Relaxed crystal structures

Ti13O22 (Cmce), relaxed in r2SCAN:
{"group": "Cmce", "cell": {"a": 11.515, "b": 10.085, "c": 13.913}, "sites": [["Ti", "4a", 0, 0, 0], ["Ti", "8d", 0.2657, 0, 0], ["Ti", "8f", 0, 0.1637, 0.3447], ["Ti", "16g", 0.1281, 0.0674, 0.8167], ["Ti", "16g", 0.2402, 0.1867, 0.1495], ["O", "8e", 0.25, 0.0343, 0.25], ["O", "8f", 0, 0.015, 0.2526], ["O", "8f", 0, 0.149, 0.8997], ["O", "16g", 0.125, 0.1026, 0.419], ["O", "16g", 0.1264, 0.0832, 0.08], ["O", "16g", 0.1324, 0.2443, 0.758], ["O", "16g", 0.2459, 0.1437, 0.9074]]}

Ti13O22 (P-1), relaxed in r2SCAN:
{"group": "P-1", "cell": {"a": 5.653, "b": 7.131, "c": 19.747, "alpha": 96.43, "beta": 85.88, "gamma": 109.32}, "sites": [["Ti", "1a", 0, 0, 0], ["Ti", "1c", 0, 0.5, 0], ["Ti", "2i", 0.4056, 0.2844, 0.0832], ["Ti", "2i", 0.4109, 0.7808, 0.0844], ["Ti", "2i", -0.0129, 0.3935, 0.1435], ["Ti", "2i", -0.0013, 0.8927, 0.1462], ["Ti", "2i", 0.4048, 0.675, 0.2309], ["Ti", "2i", 0.3946, 0.1721, 0.2291], ["Ti", "2i", 0.8094, 0.9572, 0.3128], ["Ti", "2i", 0.8147, 0.4604, 0.3123], ["Ti", "2i", 0.4037, 0.0721, 0.3756], ["Ti", "2i", 0.3938, 0.5692, 0.3731], ["Ti", "2i", 0.8001, 0.3481, 0.461], ["Ti", "2i", 0.8128, 0.849, 0.4595], ["O", "2i", 0.6307, 0.3485, 0.009], ["O", "2i", 0.0766, 0.2855, 0.0449], ["O", "2i", 0.7635, 0.9042, 0.0781], ["O", "2i", 0.2664, 0.9882, 0.0602], ["O", "2i", 1.0071, 0.6322, 0.0964], ["O", "2i", 0.3918, 0.5458, 0.1325], ["O", "2i", 0.6382, 0.2721, 0.1506], ["O", "2i", 0.135, 0.1888, 0.1683], ["O", "2i", 0.7691, 0.8267, 0.2187], ["O", "2i", 0.3271, 0.8919, 0.1836], ["O", "2i", 0.0328, 0.527, 0.2365], ["O", "2i", 0.481, 0.461, 0.2733], ["O", "2i", 0.1672, 0.0788, 0.307], ["O", "2i", 0.6697, 0.1657, 0.2877], ["O", "2i", 0.41, 0.8104, 0.326], ["O", "2i", 0.7947, 0.722, 0.3599], ["O", "2i", 0.0452, 0.4453, 0.3751], ["O", "2i", 0.5455, 0.3659, 0.3958], ["O", "2i", 0.1765, 0.0094, 0.4481], ["O", "2i", 0.7328, 0.0717, 0.4127], ["O", "2i", 0.4414, 0.7075, 0.4648], ["O", "2i", 0.9058, 0.6397, 0.49]]}
